Relaxed structures from a DFT study of interstitial H at the antiphase boundary on (110) in AlAs (F-43m)

They can include metastable forms and reference structures, such as a clean host or a free molecule. Learned potentials proposed many of the starting structures, and made any amorphous part.

A guest at one site (Al108As108H, charge +1), relaxed in r2SCAN:
217
Lattice="0 11.3577 0 -12.0466 0 0 0 0 36.3408" pbc="T T T"
Al -9.639 2.756 0.908
Al -5.991 3.041 0.906
Al -2.102 2.99 0.907
H -11.045 3.925 0.919
As -7.979 4.502 0.891
As -4.025 4.499 0.891
As -0.32 4.716 0.891
Al -10.036 8.733 0.906
Al -6.023 8.727 0.906
Al -2.023 8.746 0.907
As -0.001 10.141 0.891
As -8.028 10.15 0.89
As -4.025 10.161 0.891
Al -7.995 0.176 2.919
Al -4.018 0.208 2.902
Al -0.012 0.191 2.89
As -6.018 1.637 2.933
As -2.003 1.628 2.942
Al -8.032 5.896 2.927
Al -4.031 5.899 2.914
As -10.033 7.323 2.931
As -6.032 7.319 2.932
As -10.024 1.588 2.983
Al -0.035 5.992 2.997
As -2.052 7.36 2.95
As -8.019 4.483 4.903
As -4.014 4.484 4.895
As 0.001 4.477 4.893
As -8.022 10.148 4.913
As -12.045 10.165 4.895
As -4.028 10.175 4.902
Al -10.023 3.093 4.965
Al -6.015 3.072 4.952
Al -2.013 3.077 4.952
Al -6.017 8.746 4.956
Al -10.037 8.757 4.955
Al -2.022 8.782 4.97
As -10.039 1.548 6.907
As -6.023 1.549 6.912
As -2.008 1.546 6.907
As -10.038 7.223 6.907
As -6.018 7.219 6.911
As -2.007 7.228 6.907
Al -8.029 0.091 7.01
Al -4.019 0.092 7.011
Al 0 0.089 7.004
Al -8.028 5.768 7.011
Al -4.01 5.763 7.007
Al 0 5.766 7.007
Al -8.03 4.177 8.988
Al -4.012 4.176 8.986
Al 0 4.175 8.985
Al -12.045 9.855 8.983
Al -8.03 9.855 8.985
Al -4.013 9.855 8.985
As -10.038 2.719 9.071
As -6.022 2.722 9.074
As -2.006 2.716 9.071
As -10.038 8.396 9.069
As -6.021 8.397 9.071
As -2.006 8.396 9.072
Al -10.037 1.181 11.037
Al -6.022 1.182 11.038
Al -2.006 1.18 11.038
Al -10.038 6.861 11.037
Al -6.022 6.861 11.038
Al -2.006 6.861 11.038
As -12.045 5.457 11.079
As -8.03 5.459 11.081
As -4.014 5.458 11.079
As -12.045 11.135 11.078
As -8.029 11.136 11.08
As -4.014 11.136 11.08
As -10.037 2.625 13.033
As -6.022 2.626 13.034
As -2.006 2.625 13.033
As -10.037 8.304 13.033
As -6.022 8.304 13.034
As -2.006 8.305 13.034
Al -12.045 4.04 13.073
Al -8.03 4.04 13.074
Al -4.014 4.04 13.074
Al -12.045 9.719 13.074
Al -8.029 9.719 13.074
Al -4.014 9.719 13.074
Al -10.037 1.202 15.053
Al -6.022 1.203 15.054
Al -2.006 1.203 15.053
As -12.045 5.465 15.065
As -8.03 5.465 15.066
As -4.014 5.465 15.065
Al -10.037 6.881 15.054
Al -6.022 6.881 15.054
Al -2.006 6.881 15.054
As -12.045 11.144 15.065
As -8.03 11.144 15.066
As -4.014 11.144 15.066
As -10.037 2.624 17.063
As -6.022 2.624 17.064
As -2.006 2.624 17.063
Al -12.045 4.042 17.065
Al -8.03 4.042 17.065
Al -4.014 4.042 17.065
As -10.037 8.303 17.063
As -6.022 8.303 17.063
As -2.006 8.303 17.063
Al -12.045 9.721 17.065
Al -8.03 9.721 17.065
Al -4.014 9.721 17.065
Al -10.037 1.202 19.077
Al -6.022 1.202 19.077
Al -2.006 1.202 19.077
As -12.045 5.465 19.061
As -8.03 5.465 19.061
As -4.014 5.465 19.061
Al -10.037 6.881 19.077
Al -6.022 6.881 19.077
Al -2.006 6.881 19.077
As -12.045 11.144 19.061
As -8.03 11.144 19.061
As -4.014 11.144 19.061
As -10.037 2.625 21.093
As -6.022 2.625 21.093
As -2.006 2.625 21.093
Al -12.045 4.04 21.056
Al -8.03 4.04 21.056
Al -4.014 4.04 21.056
As -10.037 8.304 21.094
As -6.022 8.304 21.093
As -2.006 8.304 21.093
Al -12.045 9.719 21.056
Al -8.029 9.719 21.056
Al -4.014 9.719 21.056
As -12.045 5.457 23.047
As -8.03 5.457 23.047
As -4.014 5.457 23.047
As -12.045 11.137 23.048
As -8.029 11.136 23.047
As -4.014 11.137 23.047
Al -10.037 1.182 23.093
Al -6.022 1.182 23.093
Al -2.006 1.182 23.093
Al -10.037 6.86 23.093
Al -6.022 6.86 23.093
Al -2.006 6.86 23.093
As -10.037 2.718 25.057
As -6.022 2.719 25.056
As -2.006 2.718 25.056
Al -12.045 4.176 25.145
Al -8.029 4.176 25.144
Al -4.014 4.176 25.145
As -10.037 8.397 25.056
As -6.022 8.397 25.055
As -2.006 8.397 25.055
Al -12.045 9.855 25.145
Al -8.029 9.855 25.144
Al -4.014 9.855 25.144
Al -12.045 0.087 27.123
Al -8.029 0.088 27.121
Al -4.014 0.088 27.121
Al -12.045 5.768 27.121
Al -8.03 5.769 27.12
Al -4.014 5.768 27.122
As -10.037 1.545 27.218
As -6.022 1.546 27.218
As -2.006 1.545 27.218
As -10.038 7.226 27.218
As -6.022 7.226 27.218
As -2.006 7.226 27.218
Al -10.037 3.081 29.171
Al -6.022 3.083 29.17
Al -2.007 3.08 29.172
As -8.031 4.485 29.225
As -4.013 4.483 29.227
As 0.001 4.483 29.226
Al -10.038 8.761 29.173
Al -6.02 8.761 29.172
Al -2.006 8.76 29.172
As -12.045 10.165 29.232
As -8.03 10.164 29.228
As -4.013 10.164 29.228
Al -8.028 0.224 31.209
Al -4.019 0.227 31.208
Al 0 0.224 31.215
As -10.038 1.64 31.186
As -6.024 1.642 31.181
As -2.007 1.639 31.186
Al -12.044 5.901 31.206
Al -8.027 5.904 31.205
Al -4.012 5.898 31.21
As -10.037 7.316 31.184
As -6.018 7.313 31.18
As -2.006 7.317 31.184
Al -10.023 3.074 33.183
Al -6.015 3.051 33.196
Al -2.012 3.057 33.195
As -12.045 4.471 33.217
As -8.018 4.476 33.211
As -4.014 4.476 33.218
Al -10.036 8.736 33.193
Al -6.017 8.726 33.192
Al -2.021 8.757 33.179
As -8.023 10.141 33.203
As -12.045 10.155 33.219
As -4.026 10.165 33.213
Al -0.031 5.986 35.125
Al -7.996 0.176 35.203
Al -4.017 0.206 35.218
Al -0.012 0.188 35.23
As -10.026 1.592 35.176
As -6.018 1.638 35.224
As -2.003 1.63 35.215
Al -8.031 5.893 35.194
Al -4.03 5.896 35.206
As -10.031 7.323 35.226
As -6.031 7.319 35.225
As -2.049 7.357 35.21

A guest at one site (Al108As108H, charge +1), relaxed in r2SCAN:
217
Lattice="0 11.3577 0 -12.0466 0 0 0 0 36.3408" pbc="T T T"
As -12.045 4.243 0.574
Al -9.943 2.961 0.869
Al -2.101 2.961 0.869
Al -6.022 3.052 0.901
As -8.027 4.483 0.888
As -4.017 4.483 0.888
Al -6.022 8.726 0.9
Al -10.043 8.758 0.89
Al -2.001 8.758 0.89
As -12.045 10.169 0.89
As -8.025 10.154 0.89
As -4.019 10.154 0.89
H -12.045 5.038 1.894
Al -12.045 0.221 2.896
Al -8.021 0.22 2.892
Al -4.023 0.22 2.892
As -10.036 1.637 2.935
As -6.022 1.647 2.927
As -2.008 1.637 2.935
Al -8.013 5.88 2.907
Al -4.031 5.88 2.907
As -6.022 7.319 2.929
As -9.981 7.373 2.948
As -2.063 7.373 2.948
Al 0.001 6.198 3.314
Al -10.005 3.077 4.947
Al -6.022 3.074 4.947
Al -2.04 3.078 4.947
As -8.02 4.494 4.903
As -4.024 4.494 4.903
Al -6.022 8.759 4.947
As -12.045 10.176 4.894
As -8.009 10.192 4.899
As -4.035 10.192 4.9
As -12.045 4.455 4.953
Al -10.013 8.806 4.979
Al -2.031 8.806 4.979
As -10.037 1.554 6.907
As -6.022 1.562 6.916
As -2.007 1.554 6.907
As -10.033 7.242 6.912
As -6.022 7.236 6.909
As -2.011 7.242 6.912
Al -8.023 0.101 7.012
Al -4.021 0.101 7.013
Al 0.001 0.097 7.005
Al -12.045 5.791 7.045
Al -8.027 5.777 7.011
Al -4.017 5.777 7.011
Al -12.045 4.179 9.006
Al -8.03 4.189 8.989
Al -4.014 4.189 8.989
Al -12.045 9.867 8.986
Al -8.029 9.866 8.988
Al -4.016 9.866 8.988
As -10.036 2.727 9.07
As -6.022 2.734 9.077
As -2.009 2.727 9.07
As -10.037 8.409 9.078
As -6.022 8.406 9.073
As -2.007 8.409 9.078
Al -10.037 1.19 11.039
Al -6.022 1.192 11.041
Al -2.007 1.19 11.039
Al -10.036 6.87 11.043
Al -6.022 6.869 11.04
Al -2.008 6.87 11.043
As -12.045 5.468 11.09
As -8.03 5.466 11.084
As -4.014 5.466 11.084
As -12.045 11.145 11.081
As -8.029 11.146 11.082
As -4.015 11.146 11.082
As -10.037 2.632 13.035
As -6.022 2.633 13.037
As -2.007 2.632 13.035
As -10.038 8.313 13.037
As -6.022 8.312 13.035
As -2.007 8.313 13.037
Al -12.045 4.045 13.081
Al -8.03 4.047 13.077
Al -4.014 4.047 13.077
Al -12.045 9.727 13.076
Al -8.029 9.727 13.077
Al -4.015 9.727 13.077
Al -10.037 1.207 15.056
Al -6.022 1.208 15.057
Al -2.007 1.207 15.056
As -12.045 5.471 15.069
As -8.03 5.471 15.068
As -4.014 5.471 15.068
Al -10.037 6.887 15.057
Al -6.022 6.887 15.056
Al -2.007 6.887 15.057
As -12.045 11.15 15.068
As -8.03 11.149 15.068
As -4.015 11.149 15.068
As -10.037 2.627 17.065
As -6.022 2.628 17.066
As -2.007 2.627 17.065
Al -12.045 4.046 17.068
Al -8.03 4.046 17.067
Al -4.014 4.046 17.067
As -10.038 8.306 17.066
As -6.022 8.306 17.065
As -2.007 8.306 17.066
Al -12.045 9.725 17.067
Al -8.03 9.725 17.067
Al -4.014 9.725 17.067
Al -10.038 1.204 19.078
Al -6.022 1.204 19.079
Al -2.007 1.204 19.078
As -12.045 5.467 19.063
As -8.03 5.467 19.063
As -4.014 5.467 19.063
Al -10.038 6.883 19.079
Al -6.022 6.883 19.078
Al -2.007 6.883 19.079
As -12.045 11.146 19.062
As -8.03 11.146 19.063
As -4.014 11.146 19.063
As -10.038 2.625 21.094
As -6.022 2.625 21.095
As -2.007 2.625 21.094
Al -12.045 4.039 21.056
Al -8.03 4.04 21.057
Al -4.014 4.04 21.057
As -10.037 8.304 21.095
As -6.022 8.304 21.094
As -2.007 8.304 21.095
Al -12.045 9.719 21.057
Al -8.03 9.719 21.057
Al -4.014 9.719 21.057
As -12.045 5.456 23.046
As -8.03 5.455 23.048
As -4.014 5.455 23.048
As -12.045 11.134 23.048
As -8.03 11.135 23.048
As -4.014 11.135 23.048
Al -10.038 1.179 23.093
Al -6.022 1.18 23.094
Al -2.007 1.179 23.093
Al -10.037 6.858 23.094
Al -6.022 6.858 23.093
Al -2.007 6.858 23.094
As -10.038 2.714 25.054
As -6.022 2.715 25.057
As -2.007 2.714 25.054
Al -12.045 4.172 25.141
Al -8.03 4.172 25.145
Al -4.014 4.172 25.145
As -10.037 8.394 25.056
As -6.022 8.392 25.055
As -2.007 8.394 25.056
Al -12.045 9.85 25.144
Al -8.029 9.851 25.144
Al -4.015 9.851 25.144
Al -12.045 0.081 27.122
Al -8.029 0.082 27.121
Al -4.015 0.082 27.121
Al -12.045 5.764 27.116
Al -8.03 5.762 27.122
Al -4.014 5.762 27.122
As -10.037 1.539 27.214
As -6.022 1.541 27.218
As -2.007 1.539 27.214
As -10.037 7.22 27.218
As -6.022 7.219 27.216
As -2.007 7.22 27.218
Al -10.036 3.073 29.167
Al -6.022 3.074 29.173
Al -2.008 3.073 29.167
As -12.045 4.474 29.215
As -8.03 4.476 29.226
As -4.014 4.476 29.226
Al -10.037 8.754 29.173
Al -6.022 8.753 29.171
Al -2.007 8.754 29.173
As -12.045 10.156 29.227
As -8.029 10.157 29.226
As -4.015 10.157 29.226
Al -12.045 0.214 31.211
Al -8.026 0.214 31.21
Al -4.018 0.214 31.21
As -10.036 1.628 31.176
As -6.022 1.633 31.185
As -2.008 1.628 31.177
Al -12.045 5.896 31.19
Al -8.03 5.891 31.209
Al -4.014 5.891 31.209
As -10.037 7.308 31.183
As -6.022 7.303 31.176
As -2.008 7.308 31.183
Al -10.025 3.049 33.182
Al -6.022 3.049 33.198
Al -2.019 3.049 33.182
As -12.045 4.457 33.188
As -8.027 4.472 33.219
As -4.017 4.472 33.219
Al -10.033 8.733 33.19
Al -6.022 8.714 33.188
Al -2.011 8.733 33.191
As -12.045 10.142 33.213
As -8.021 10.138 33.209
As -4.023 10.138 33.209
Al -12.045 5.95 35.115
Al -12.045 0.198 35.205
Al -8.009 0.188 35.205
Al -4.035 0.188 35.205
As -10.021 1.597 35.184
As -6.022 1.636 35.225
As -2.023 1.597 35.184
Al -8.024 5.888 35.212
Al -4.02 5.889 35.212
As -10.026 7.324 35.229
As -6.022 7.313 35.224
As -2.018 7.324 35.229

A guest at one site (Al108As108H, charge +1), relaxed in r2SCAN:
217
Lattice="0 11.3577 0 -12.0466 0 0 0 0 36.3408" pbc="T T T"
Al -10.07 3.144 0.803
As -8.016 10.104 0.826
Al -6.022 3.055 0.867
Al -2.022 3.057 0.881
As -8.025 4.481 0.886
As -4.023 4.479 0.884
As -0.041 4.515 0.869
Al -10.051 8.706 0.904
Al -5.987 8.691 0.873
Al -2.009 8.725 0.892
As -12.041 10.147 0.874
As -4.011 10.154 0.882
Al -3.985 0.204 2.888
Al -0.096 0.157 2.888
H -9.057 1.042 2.918
As -5.97 1.666 2.925
As -2.021 1.661 2.926
As -10.353 1.873 2.933
Al -8.028 5.895 2.889
Al -4.016 5.892 2.889
Al -0.015 5.91 2.888
As -10.039 7.304 2.926
As -6.021 7.313 2.925
As -2.017 7.324 2.926
Al -7.62 11.272 2.882
As -8.026 4.488 4.887
As -4.027 4.487 4.888
As -0.043 4.524 4.901
Al -10.049 8.73 4.932
Al -2.007 8.749 4.944
As -8.014 10.118 4.943
As -12.04 10.157 4.9
As -4.01 10.163 4.891
Al -6.025 3.075 4.973
Al -2.025 3.079 4.956
Al -10.071 3.168 5.046
Al -5.987 8.715 4.962
As -10.045 1.549 6.916
As -6.013 1.545 6.918
As -2.009 1.547 6.908
As -10.037 7.224 6.906
As -6.013 7.206 6.923
As -2.013 7.235 6.914
Al -8.022 0.106 7.021
Al -4.009 0.078 7.004
Al -0.007 0.087 7.006
Al -8.029 5.762 7.006
Al -4.004 5.752 7.007
Al -0.011 5.783 7.02
Al -8.029 4.176 8.988
Al -4.006 4.172 8.99
Al 0.001 4.177 8.988
Al -8.036 9.853 8.987
Al -4.017 9.857 8.989
Al -0.001 9.855 8.987
As -10.037 2.718 9.081
As -6.02 2.721 9.078
As -2.002 2.712 9.074
As -10.041 8.396 9.07
As -6.025 8.398 9.073
As -2.011 8.401 9.078
Al -10.038 1.178 11.046
Al -6.022 1.182 11.044
Al -2.005 1.179 11.043
Al -10.038 6.86 11.04
Al -6.022 6.862 11.042
Al -2.007 6.861 11.042
As -8.03 5.458 11.081
As -4.015 5.458 11.081
As 0.001 5.457 11.082
As -12.045 11.133 11.082
As -8.029 11.135 11.081
As -4.015 11.137 11.083
As -10.038 2.626 13.037
As -6.023 2.627 13.037
As -2.007 2.626 13.035
As -10.037 8.303 13.035
As -6.022 8.304 13.037
As -2.007 8.304 13.037
Al -8.03 4.041 13.077
Al -4.014 4.041 13.077
Al 0.001 4.04 13.078
Al -12.045 9.717 13.078
Al -8.03 9.718 13.078
Al -4.014 9.719 13.078
Al -10.038 1.202 15.059
Al -6.022 1.202 15.058
Al -2.007 1.203 15.058
As -8.03 5.465 15.068
As -4.014 5.465 15.068
As 0.001 5.465 15.068
Al -10.038 6.881 15.058
Al -6.022 6.881 15.059
Al -2.007 6.881 15.059
As -8.03 11.144 15.067
As -4.014 11.144 15.068
As 0.001 11.144 15.067
As -10.038 2.624 17.066
As -6.022 2.624 17.066
As -2.006 2.624 17.066
Al -12.045 4.042 17.069
Al -8.03 4.042 17.069
Al -4.014 4.042 17.069
As -10.038 8.303 17.065
As -6.022 8.303 17.066
As -2.007 8.303 17.066
Al -8.03 9.721 17.069
Al -4.014 9.721 17.069
Al 0.001 9.721 17.069
Al -10.038 1.202 19.081
Al -6.022 1.202 19.081
Al -2.006 1.202 19.081
As -12.045 5.465 19.064
As -8.03 5.465 19.064
As -4.014 5.465 19.063
Al -10.038 6.881 19.081
Al -6.022 6.881 19.081
Al -2.006 6.881 19.081
As -12.045 11.144 19.064
As -8.03 11.143 19.063
As -4.014 11.144 19.064
As -10.037 2.625 21.096
As -6.022 2.625 21.096
As -2.006 2.625 21.096
Al -12.045 4.04 21.06
Al -8.03 4.04 21.06
Al -4.014 4.04 21.06
As -10.038 8.304 21.096
As -6.022 8.304 21.096
As -2.006 8.304 21.096
Al -12.045 9.719 21.06
Al -8.03 9.718 21.06
Al -4.014 9.719 21.06
As -12.045 5.457 23.05
As -8.03 5.457 23.05
As -4.014 5.457 23.049
As -12.045 11.136 23.05
As -8.03 11.136 23.05
As -4.014 11.136 23.049
Al -10.037 1.181 23.097
Al -6.022 1.181 23.097
Al -2.006 1.181 23.097
Al -10.038 6.86 23.097
Al -6.022 6.86 23.097
Al -2.006 6.86 23.097
As -10.037 2.718 25.058
As -6.022 2.718 25.058
As -2.006 2.718 25.058
Al -12.045 4.176 25.148
Al -8.03 4.176 25.148
Al -4.014 4.176 25.148
As -10.037 8.397 25.059
As -6.022 8.397 25.058
As -2.006 8.397 25.058
Al -12.045 9.855 25.148
Al -8.03 9.855 25.148
Al -4.014 9.855 25.148
Al -12.045 0.088 27.126
Al -8.03 0.088 27.126
Al -4.014 0.089 27.125
Al -12.045 5.767 27.125
Al -8.03 5.767 27.125
Al -4.014 5.767 27.125
As -10.037 1.546 27.22
As -6.022 1.547 27.22
As -2.006 1.546 27.22
As -10.037 7.225 27.221
As -6.022 7.225 27.22
As -2.006 7.225 27.22
Al -10.038 3.083 29.174
Al -6.022 3.084 29.173
Al -2.006 3.083 29.175
As -12.045 4.486 29.23
As -8.03 4.486 29.231
As -4.014 4.486 29.23
Al -10.037 8.76 29.176
Al -6.022 8.76 29.174
Al -2.006 8.76 29.174
As -12.045 10.163 29.23
As -8.03 10.163 29.23
As -4.014 10.163 29.23
Al -12.045 0.222 31.214
Al -8.03 0.223 31.212
Al -4.015 0.225 31.212
As -10.038 1.637 31.183
As -6.023 1.639 31.181
As -2.005 1.637 31.183
Al -12.045 5.902 31.214
Al -8.03 5.903 31.215
Al -4.013 5.903 31.213
As -10.037 7.319 31.188
As -6.022 7.317 31.184
As -2.006 7.318 31.184
Al -10.037 3.06 33.189
Al -6.02 3.062 33.187
Al -2.004 3.056 33.192
As -12.045 4.476 33.218
As -8.03 4.475 33.219
As -4.009 4.472 33.214
Al -10.039 8.74 33.197
Al -6.021 8.74 33.191
Al -2.011 8.743 33.191
As -8.031 10.157 33.219
As -4.016 10.159 33.215
As 0 10.157 33.22
Al -8.016 0.235 35.196
Al -4.008 0.211 35.211
Al -0.005 0.217 35.211
As -10.039 1.635 35.217
As -6.011 1.639 35.21
As -2.007 1.639 35.219
Al -8.029 5.895 35.209
Al -4.008 5.885 35.206
Al -0.013 5.916 35.195
As -10.037 7.317 35.219
As -6.014 7.301 35.201
As -2.017 7.327 35.212

A guest at one site (Al108As108H, charge +1), relaxed in r2SCAN:
217
Lattice="0 11.3577 0 -12.0466 0 0 0 0 36.3408" pbc="T T T"
Al -10.038 3.115 0.774
As -8.015 10.116 0.842
As -0.015 10.116 0.843
Al -6.016 3.051 0.885
Al -2.013 3.051 0.885
As -8.018 4.485 0.883
As -4.015 4.475 0.884
As -0.011 4.485 0.883
Al -10.038 8.718 0.879
Al -6.002 8.708 0.879
Al -2.027 8.708 0.879
As -4.015 10.153 0.884
As -10.038 1.417 2.595
Al -7.934 0.129 2.851
Al -0.095 0.129 2.852
Al -4.015 0.213 2.885
As -6.018 1.646 2.923
As -2.012 1.646 2.923
Al -12.039 5.92 2.869
Al -8.037 5.92 2.869
Al -4.015 5.891 2.884
As -10.038 7.332 2.923
As -6.019 7.317 2.926
As -2.01 7.317 2.926
H -10.036 2.22 3.914
As -7.981 4.53 4.892
As -4.015 4.487 4.886
As -0.048 4.53 4.892
Al -10.038 8.76 4.937
Al -6.018 8.758 4.937
Al -2.011 8.758 4.937
As -12.044 10.169 4.895
As -8.032 10.169 4.895
As -4.015 10.169 4.886
Al -6.006 3.059 4.951
Al -2.024 3.059 4.951
Al -10.038 3.381 5.37
As -6.014 1.552 6.915
As -2.015 1.552 6.915
As -10.038 7.237 6.905
As -6.009 7.244 6.913
As -2.02 7.244 6.913
Al -8.008 0.092 7.003
Al -4.015 0.079 6.999
Al -0.022 0.092 7.003
As -10.038 1.547 6.986
Al -8.012 5.799 7.026
Al -4.015 5.763 7
Al -0.017 5.799 7.025
Al -8.027 4.188 8.998
Al -4.015 4.186 8.987
Al -0.003 4.188 8.998
Al -12.044 9.863 8.989
Al -8.033 9.863 8.989
Al -4.015 9.869 8.992
As -10.038 2.735 9.134
As -6.022 2.726 9.076
As -2.008 2.726 9.076
As -10.038 8.404 9.073
As -6.02 8.41 9.078
As -2.009 8.41 9.078
Al -6.023 1.191 11.046
Al -2.007 1.191 11.046
Al -10.038 6.871 11.045
Al -6.02 6.872 11.045
Al -2.01 6.872 11.045
Al -10.038 1.178 11.079
As -8.028 5.47 11.089
As -4.015 5.466 11.082
As -0.001 5.47 11.089
As -8.028 11.14 11.085
As -4.015 11.147 11.086
As -0.002 11.14 11.085
As -6.022 2.633 13.039
As -2.007 2.633 13.039
As -10.038 8.312 13.039
As -6.02 8.312 13.041
As -2.009 8.312 13.041
As -10.038 2.636 13.054
Al -8.028 4.049 13.084
Al -4.015 4.049 13.079
Al -0.001 4.049 13.084
Al -8.028 9.724 13.082
Al -4.015 9.729 13.082
Al -0.001 9.724 13.082
Al -10.038 1.207 15.071
Al -6.023 1.209 15.062
Al -2.007 1.209 15.062
As -8.03 5.472 15.073
As -4.015 5.47 15.071
As 0 5.472 15.073
Al -10.038 6.887 15.062
Al -6.021 6.887 15.063
Al -2.008 6.887 15.063
As -8.03 11.149 15.071
As 0 11.149 15.071
As -4.015 11.151 15.072
As -10.038 2.629 17.074
As -6.023 2.628 17.069
As -2.007 2.628 17.069
Al -8.03 4.047 17.073
Al -4.015 4.046 17.072
Al 0 4.047 17.073
As -10.038 8.307 17.069
As -6.022 8.307 17.069
As -2.008 8.307 17.069
Al -8.03 9.725 17.072
Al -4.015 9.726 17.072
Al 0 9.725 17.072
Al -10.038 1.205 19.086
Al -6.023 1.205 19.084
Al -2.007 1.205 19.084
As -8.03 5.468 19.066
As -4.015 5.468 19.066
As 0.001 5.468 19.066
Al -10.038 6.884 19.083
Al -6.022 6.884 19.084
Al -2.007 6.884 19.084
As -8.03 11.147 19.066
As -4.015 11.147 19.066
As 0.001 11.147 19.066
As -10.038 2.627 21.099
As -6.023 2.627 21.098
As -2.007 2.627 21.098
Al -8.03 4.041 21.062
Al -4.015 4.041 21.062
Al 0.001 4.041 21.062
As -10.038 8.305 21.097
As -6.022 8.305 21.098
As -2.007 8.305 21.098
Al -8.03 9.72 21.061
Al -4.015 9.72 21.062
Al 0.001 9.72 21.061
As -8.03 11.136 23.05
As 0.001 11.136 23.05
Al -10.038 1.181 23.098
Al -6.023 1.181 23.098
Al -2.007 1.181 23.098
As -8.03 5.458 23.051
As -4.015 5.457 23.05
As 0.001 5.458 23.051
Al -10.038 6.86 23.098
Al -6.022 6.86 23.098
Al -2.007 6.86 23.098
As -4.015 11.136 23.051
As -10.038 2.717 25.056
As -6.022 2.716 25.059
As -2.007 2.716 25.059
Al -8.03 4.174 25.149
Al -4.015 4.173 25.148
Al 0.001 4.174 25.149
As -10.038 8.395 25.058
As -6.022 8.395 25.058
As -2.007 8.395 25.058
Al -8.03 9.853 25.148
Al -4.015 9.853 25.149
Al 0.001 9.853 25.148
Al -8.03 0.085 27.124
Al -4.015 0.085 27.127
Al 0.001 0.085 27.124
Al -8.03 5.764 27.126
Al -4.015 5.763 27.125
Al 0 5.764 27.126
As -10.038 1.543 27.216
As -6.022 1.543 27.22
As -2.007 1.543 27.22
As -10.038 7.221 27.219
As -6.022 7.221 27.219
As -2.007 7.221 27.219
Al -10.038 3.08 29.167
Al -6.022 3.078 29.175
Al -2.007 3.078 29.175
As -8.03 4.481 29.229
As -4.015 4.48 29.228
As 0.001 4.481 29.229
Al -10.038 8.755 29.174
Al -6.021 8.755 29.174
Al -2.008 8.755 29.174
As -8.03 10.157 29.225
As -4.015 10.159 29.23
As 0.001 10.157 29.225
Al -8.029 0.216 31.208
Al -4.015 0.218 31.214
Al 0 0.216 31.208
As -10.038 1.629 31.169
As -6.023 1.632 31.182
As -2.006 1.632 31.182
Al -8.029 5.897 31.214
Al -4.015 5.895 31.213
Al 0 5.897 31.214
As -10.038 7.311 31.183
As -6.021 7.311 31.182
As -2.008 7.311 31.182
Al -10.038 3.056 33.167
Al -6.022 3.051 33.191
Al -2.007 3.051 33.191
As -8.029 4.469 33.216
As -4.015 4.464 33.212
As 0 4.469 33.216
Al -10.038 8.732 33.192
Al -6.018 8.732 33.191
Al -2.011 8.732 33.192
As -8.028 10.147 33.21
As -0.001 10.147 33.21
As -4.015 10.152 33.219
Al -8.017 0.21 35.196
Al -4.015 0.21 35.214
Al -0.012 0.21 35.196
As -10.038 1.619 35.179
As -6.019 1.636 35.218
As -2.01 1.636 35.218
Al -8.025 5.896 35.204
Al -4.015 5.877 35.204
Al -0.004 5.896 35.204
As -10.038 7.307 35.212
As -6.013 7.304 35.208
As -2.016 7.304 35.208
